Relaxed structures: Hg0.5625Zn0.4375S/Cd0.25Mg0.75S on GaAs(001)

Each layer is strained to the substrate's lattice, and an alloy is one quasirandom cell.

A superlattice of the two layers (Cd7Hg13Mg17S48Zn11), relaxed in r2SCAN:
96
Lattice="7.9917 0 0 0 7.9917 0 0 0 34.3687" pbc="T T T"
Zn 4.028 4.017 0.778
Hg 7.936 3.979 0.774
Hg 7.924 7.937 0.8
Hg 4.039 7.976 0.757
S 2.11 4.108 2.098
S 5.864 4.001 2.237
S 1.995 7.871 2.3
S 5.98 0.024 2.447
Hg 1.998 2.052 3.623
Zn 5.968 2.078 3.606
Zn 2.014 5.922 3.564
Zn 5.971 5.952 3.575
S 7.987 5.838 4.808
S 3.991 5.852 4.845
S 4.132 2.123 5.02
S 7.839 2.125 4.992
Zn 4.025 4.039 6.328
Zn 7.957 4.038 6.32
Hg 4.019 7.919 6.301
Hg 7.922 7.907 6.302
S 1.997 4.037 7.515
S 5.989 4.164 7.653
S 1.984 0.022 7.8
S 5.964 7.869 7.95
Hg 2.05 2.142 9.213
Hg 5.996 2.121 9.165
Zn 5.98 5.925 9.212
Hg 2.044 5.945 9.272
S 7.857 5.92 10.574
S 0.011 1.997 10.727
S 4.154 5.823 10.686
S 4.02 2.147 10.832
Hg 4.042 7.942 12.111
Zn 4.036 4.028 12.2
Hg 7.916 7.899 12.17
Hg 7.933 4 12.279
S 2.139 4.151 13.558
S 5.84 4.002 13.707
S 2.002 7.845 13.652
S 5.972 7.984 13.807
Hg 2.033 2.023 14.975
Zn 5.953 2.023 14.995
Zn 2.037 5.97 15.023
Zn 5.956 5.97 15.02
S 7.988 5.906 16.233
S 7.859 2.075 16.331
S 4 5.99 16.35
S 4.131 2.001 16.446
Cd 7.942 7.958 17.725
Mg 4.04 4.019 17.794
Mg 7.948 4.019 17.778
Mg 4.039 7.97 17.776
S 1.992 3.999 19.111
S 2.042 7.99 19.148
S 6.001 4.014 19.259
S 5.941 7.978 19.295
Cd 1.999 2.011 20.682
Mg 5.993 2.009 20.67
Cd 2.002 5.983 20.688
Mg 5.994 5.987 20.689
S 4.06 2.002 22.163
S 7.93 2 22.16
S 4.062 5.992 22.162
S 7.931 5.996 22.157
Mg 4.018 4 23.556
Mg 7.971 4.002 23.559
Mg 4.018 7.989 23.557
Mg 7.974 7.99 23.559
S 2.002 4.063 24.92
S 2.001 7.931 24.93
S 5.991 3.997 24.989
S 5.996 7.99 24.996
Cd 2.012 2.006 26.406
Mg 5.991 2 26.385
Mg 2.007 5.993 26.414
Mg 5.988 5.991 26.398
S 7.924 2.048 27.849
S 7.984 5.938 27.799
S 4.007 5.996 27.83
S 4.074 1.995 27.879
Mg 4.034 4.006 29.254
Mg 7.963 4.005 29.285
Mg 4.027 7.981 29.257
Cd 7.952 7.975 29.318
S 2.013 3.988 30.603
S 2.082 0.003 30.698
S 5.986 3.994 30.726
S 5.895 0.003 30.819
Cd 2.043 2.03 32.211
Mg 5.954 2.028 32.192
Cd 2.054 5.958 32.191
Mg 5.961 5.966 32.162
S 7.932 1.963 33.592
S 7.932 5.989 33.55
S 4.064 2.139 33.746
S 4.083 5.858 33.707
